Relaxed structures: Pm-3m LaAlO3(110) on I-42d CuAlSe2(110)

2 cells of LaAlO3(110) on 1 of CuAlSe2(110), with [1-1-1] along [1-11]; the film is strained by +4.4% and +3.1% in the plane and −1.7% along its normal. The learned potential PET-MAD placed the film on the substrate, for up to three pairs of terminations. DFT then relaxed up to 6 Å on each side of the interface, with the rest of the substrate held and the rest of the film rigid, and the same atoms of each slab alone.

The strained slab of Pm-3m LaAlO3(110) alone (14 Al, 14 La and 42 O atoms), relaxed in r2SCAN+rVV10:
70
Lattice="6.7721 0 0 -2.1821 6.4109 0 0 0 32" pbc="T T F"
O 3.487 2.31 7.147
O -0.99 5.515 7.147
La 3.137 0.135 8.05
La 5.432 3.341 8.05
O 1.005 1.663 8.185
Al 2.299 3.16 8.239
O 3.299 4.869 8.184
Al 4.594 6.365 8.239
O 5.424 0.924 9.158
O 0.946 4.129 9.158
O 3.171 2.538 9.683
O -1.307 5.742 9.684
O 3.309 0.013 10.716
Al 4.423 1.64 10.734
O 5.605 3.218 10.717
Al -0.055 4.845 10.733
La 1.005 1.662 10.761
La 3.3 4.868 10.761
O 5.635 0.772 11.943
O 1.158 3.978 11.943
O 3.42 2.358 12.176
O -1.057 5.564 12.176
La 3.279 0.035 13.376
Al 6.665 0.035 13.376
O 1.04 1.637 13.376
Al 2.188 3.24 13.376
La 5.574 3.24 13.376
O 3.335 4.843 13.376
O 5.545 0.836 14.688
O 3.307 2.439 14.688
O 1.068 4.041 14.688
O -1.17 5.644 14.688
O 3.279 0.035 16.001
La 1.04 1.637 16.001
Al 4.426 1.637 16.001
O 5.574 3.24 16.001
Al -0.051 4.843 16.001
La 3.335 4.843 16.001
O 5.545 0.836 17.313
O 3.307 2.439 17.313
O 1.068 4.041 17.313
O -1.17 5.644 17.313
La 3.279 0.035 18.625
Al 6.665 0.035 18.625
O 1.04 1.637 18.625
Al 2.188 3.24 18.625
La 5.574 3.24 18.625
O 3.335 4.843 18.625
O 3.418 2.357 19.816
O -1.059 5.562 19.816
O 5.635 0.772 20.049
O 1.158 3.977 20.049
La 0.997 1.673 21.237
La 3.291 4.879 21.237
O 3.315 0.008 21.266
Al 4.424 1.639 21.261
O 5.61 3.213 21.266
Al -0.054 4.845 21.261
O 3.179 2.528 22.315
O -1.298 5.733 22.315
O 5.426 0.918 22.831
O 0.949 4.124 22.831
O 1.026 1.646 23.791
Al 2.294 3.168 23.75
O 3.321 4.852 23.791
Al 4.589 6.373 23.75
La 3.109 0.164 23.942
La 5.404 3.369 23.942
O 3.477 2.316 24.861
O -1 5.521 24.861
